Relaxed structures from a DFT study of gaseous ZnMe(hmds); name: (bis(trimethylsilyl)amido)(methyl)zinc

They can include metastable forms and fragments. An ion may have rearranged or come apart. Learned potentials proposed many of the starting structures.

The neutral form of ZnMe(hmds) (7 C, 21 H, 1 N, 2 Si and 1 Zn atoms, singlet), relaxed in ωB97X-D3(BJ):
32
pbc="F F F"
Zn -0.087 1.075 1.82
C -0.161 2.055 3.481
H -0.025 1.384 4.344
H -1.134 2.56 3.598
H 0.626 2.825 3.526
C 0.132 -2.828 0.37
Si 1.051 -1.202 0.205
C 2.054 -1.252 -1.378
C 2.228 -1.055 1.667
N -0.013 0.145 0.245
Si -1.014 0.717 -1.028
C -2.292 1.88 -0.283
C -1.903 -0.686 -1.897
C -0.041 1.68 -2.31
H 0.831 -3.681 0.382
H -0.452 -2.856 1.305
H -0.569 -2.978 -0.465
H 1.405 -1.367 -2.261
H 2.639 -0.328 -1.508
H 2.755 -2.103 -1.369
H 2.934 -1.901 1.691
H 1.689 -1.063 2.63
H 2.822 -0.128 1.615
H -2.962 2.28 -1.061
H -2.92 1.365 0.463
H -1.82 2.749 0.208
H -2.566 -0.297 -2.687
H -1.19 -1.378 -2.374
H -2.516 -1.268 -1.191
H -0.703 2.073 -3.099
H 0.479 2.534 -1.847
H 0.721 1.048 -2.791

The cation of ZnMe(hmds) (7 C, 21 H, 1 N, 2 Si and 1 Zn atoms, charge +1, doublet), relaxed in ωB97X-D3(BJ):
32
pbc="F F F"
Zn -0.564 -0.974 -1.818
C -1.077 -1.865 -3.434
H -1.745 -1.224 -4.028
H -1.607 -2.802 -3.204
H -0.19 -2.105 -4.04
C 2.315 0.029 1.594
Si 1.663 0.429 -0.096
C 2.533 -0.529 -1.434
C 1.6 2.251 -0.469
N -0.059 -0.088 -0.195
Si -1.37 0.09 1.024
C -2.954 -0.052 0.057
C -1.212 1.724 1.885
C -1.099 -1.376 2.142
H 3.37 0.346 1.647
H 2.285 -1.053 1.796
H 1.77 0.553 2.392
H 2.156 -0.281 -2.441
H 2.454 -1.619 -1.285
H 3.608 -0.286 -1.435
H 2.637 2.619 -0.542
H 1.094 2.818 0.325
H 1.104 2.464 -1.429
H -3.043 0.736 -0.709
H -3.062 -1.035 -0.433
H -3.818 0.058 0.732
H -1.33 2.565 1.185
H -0.253 1.835 2.412
H -2.014 1.805 2.637
H -1.104 -2.33 1.592
H -1.93 -1.406 2.867
H -0.159 -1.296 2.705

The anion of ZnMe(hmds) (7 C, 21 H, 1 N, 2 Si and 1 Zn atoms, charge -1, doublet), relaxed in ωB97X-D3(BJ):
32
pbc="F F F"
Zn -1.096 -1.645 -1.449
C -1.057 -1.127 -3.42
H -0.477 -1.86 -4.012
H -0.599 -0.129 -3.562
H -2.077 -1.099 -3.844
C 1.505 1.734 -1.166
Si 1.328 0.009 -0.41
C 2.428 -0.011 1.134
C 2.144 -1.179 -1.627
N -0.273 -0.421 -0.094
Si -1.203 0.061 1.227
C -0.885 1.857 1.747
C -0.911 -0.989 2.77
C -3.048 -0.031 0.85
H 2.557 1.968 -1.406
H 1.127 2.51 -0.481
H 0.917 1.79 -2.097
H 2.441 -1.021 1.576
H 2.068 0.688 1.906
H 3.466 0.267 0.882
H 3.206 -0.914 -1.77
H 1.646 -1.15 -2.609
H 2.096 -2.216 -1.256
H 0.165 2.027 2.035
H -1.121 2.544 0.918
H -1.52 2.129 2.608
H 0.139 -0.915 3.099
H -1.117 -2.048 2.542
H -1.558 -0.68 3.609
H -3.3 0.611 -0.011
H -3.647 0.301 1.716
H -3.345 -1.062 0.597
